Relaxed structures: SnPbCd2Br4I4

Biaxial strain was applied to SnPbCd2Br4I4 in the (100) plane. Positive strain is tensile. Indices refer to the conventional cell of the ordered crystal (P-1). The atoms and the rest of the lattice relaxed, so that the only stress is the imposed one.

SnPbCd2Br4I4 (P-1), relaxed in rVV10:
{"group": "P-1", "cell": {"a": 7.827, "b": 7.909, "c": 8.657, "alpha": 105.88, "beta": 106.05, "gamma": 112.41}, "sites": [["Br", "2i", 0.0577, 0.3074, 0.3383], ["Br", "2i", 0.0583, 0.3074, 0.8445], ["Cd", "1e", 0.5, 0.5, 0], ["Cd", "1h", 0.5, 0.5, 0.5], ["I", "2i", 0.4953, 0.2194, 0.1787], ["I", "2i", 0.4988, 0.2214, 0.6799], ["Pb", "1b", 0, 0, 0.5], ["Sn", "1a", 0, 0, 0]]}

SnPbCd2Br4I4 (P-1), +0.75% biaxial strain in the (100) plane, relaxed in r2SCAN+rVV10:
{"group": "P-1", "cell": {"a": 7.863, "b": 8.027, "c": 8.597, "alpha": 105.53, "beta": 105.86, "gamma": 114.18}, "sites": [["Br", "2i", 0.0625, 0.3003, 0.3375], ["Br", "2i", 0.063, 0.3004, 0.8441], ["Cd", "1e", 0.5, 0.5, 0], ["Cd", "1h", 0.5, 0.5, 0.5], ["I", "2i", 0.4932, 0.2266, 0.18], ["I", "2i", 0.497, 0.2288, 0.6814], ["Pb", "1b", 0, 0, 0.5], ["Sn", "1a", 0, 0, 0]]}

SnPbCd2Br4I4 (P-1), +0.75% biaxial strain in the (100) plane, relaxed in rVV10:
{"group": "P-1", "cell": {"a": 7.827, "b": 7.963, "c": 8.723, "alpha": 105.9, "beta": 106.17, "gamma": 112.66}, "sites": [["Br", "2i", 0.0573, 0.3044, 0.3375], ["Br", "2i", 0.0579, 0.3044, 0.8436], ["Cd", "1e", 0.5, 0.5, 0], ["Cd", "1h", 0.5, 0.5, 0.5], ["I", "2i", 0.4969, 0.2219, 0.1798], ["I", "2i", 0.4996, 0.7761, 0.319], ["Pb", "1b", 0, 0, 0.5], ["Sn", "1a", 0, 0, 0]]}

SnPbCd2Br4I4 (P-1), +1.5% biaxial strain in the (100) plane, relaxed in r2SCAN+rVV10:
{"group": "P-1", "cell": {"a": 7.869, "b": 8.087, "c": 8.637, "alpha": 106.88, "beta": 104.32, "gamma": 114.48}, "sites": [["Br", "2i", 0.2193, 0.454, 0.157], ["Br", "2i", 0.2747, 0.0395, 0.3365], ["Cd", "1b", 0, 0, 0.5], ["Cd", "1e", 0.5, 0.5, 0], ["I", "2i", 0.1838, 0.4507, 0.6826], ["I", "2i", 0.3137, 0.0484, 0.8188], ["Pb", "1h", 0.5, 0.5, 0.5], ["Sn", "1a", 0, 0, 0]]}

SnPbCd2Br4I4 (P-1), +1.5% biaxial strain in the (100) plane, relaxed in rVV10:
{"group": "P-1", "cell": {"a": 7.83, "b": 8.022, "c": 8.756, "alpha": 107.01, "beta": 104.8, "gamma": 112.95}, "sites": [["Br", "2i", 0.2148, 0.4586, 0.1574], ["Br", "2i", 0.2798, 0.0354, 0.3365], ["Cd", "1b", 0, 0, 0.5], ["Cd", "1e", 0.5, 0.5, 0], ["I", "2i", 0.18, 0.4554, 0.6821], ["I", "2i", 0.3177, 0.0437, 0.8191], ["Pb", "1h", 0.5, 0.5, 0.5], ["Sn", "1a", 0, 0, 0]]}

SnPbCd2Br4I4 (P-1), +2.25% biaxial strain in the (100) plane, relaxed in r2SCAN+rVV10:
{"group": "P-1", "cell": {"a": 7.876, "b": 8.147, "c": 8.638, "alpha": 106.89, "beta": 103.69, "gamma": 114.78}, "sites": [["Br", "2i", 0.2196, 0.4516, 0.158], ["Br", "2i", 0.2744, 0.042, 0.3355], ["Cd", "1b", 0, 0, 0.5], ["Cd", "1e", 0.5, 0.5, 0], ["I", "2i", 0.1833, 0.4488, 0.6838], ["I", "2i", 0.3142, 0.0503, 0.8176], ["Pb", "1h", 0.5, 0.5, 0.5], ["Sn", "1a", 0, 0, 0]]}

SnPbCd2Br4I4 (P-1), +2.25% biaxial strain in the (100) plane, relaxed in rVV10:
{"group": "P-1", "cell": {"a": 7.833, "b": 8.081, "c": 8.757, "alpha": 107.03, "beta": 104.16, "gamma": 113.25}, "sites": [["Br", "2i", 0.2152, 0.4563, 0.1584], ["Br", "2i", 0.2795, 0.0378, 0.3356], ["Cd", "1b", 0, 0, 0.5], ["Cd", "1e", 0.5, 0.5, 0], ["I", "2i", 0.1793, 0.4536, 0.6833], ["I", "2i", 0.3182, 0.0455, 0.8179], ["Pb", "1h", 0.5, 0.5, 0.5], ["Sn", "1a", 0, 0, 0]]}

SnPbCd2Br4I4 (P-1), +2.25% biaxial strain in the (100) plane, other dimensions held, relaxed in r2SCAN+rVV10:
{"group": "P-1", "cell": {"a": 7.916, "b": 8.154, "c": 8.719, "alpha": 107.09, "beta": 104.32, "gamma": 114.3}, "sites": [["Br", "2i", 0.2217, 0.4517, 0.1569], ["Br", "2i", 0.2722, 0.0419, 0.3366], ["Cd", "1b", 0, 0, 0.5], ["Cd", "1e", 0.5, 0.5, 0], ["I", "2i", 0.1853, 0.4489, 0.6828], ["I", "2i", 0.3122, 0.0502, 0.8186], ["Pb", "1h", 0.5, 0.5, 0.5], ["Sn", "1a", 0, 0, 0]]}

SnPbCd2Br4I4 (P-1), +2.25% biaxial strain in the (100) plane, other dimensions held, relaxed in rVV10:
{"group": "P-1", "cell": {"a": 7.88, "b": 8.089, "c": 8.841, "alpha": 107.2, "beta": 104.82, "gamma": 112.78}, "sites": [["Br", "2i", 0.2171, 0.4563, 0.1574], ["Br", "2i", 0.2774, 0.0377, 0.3366], ["Cd", "1b", 0, 0, 0.5], ["Cd", "1e", 0.5, 0.5, 0], ["I", "2i", 0.1815, 0.4537, 0.6823], ["I", "2i", 0.3162, 0.0454, 0.819], ["Pb", "1h", 0.5, 0.5, 0.5], ["Sn", "1a", 0, 0, 0]]}
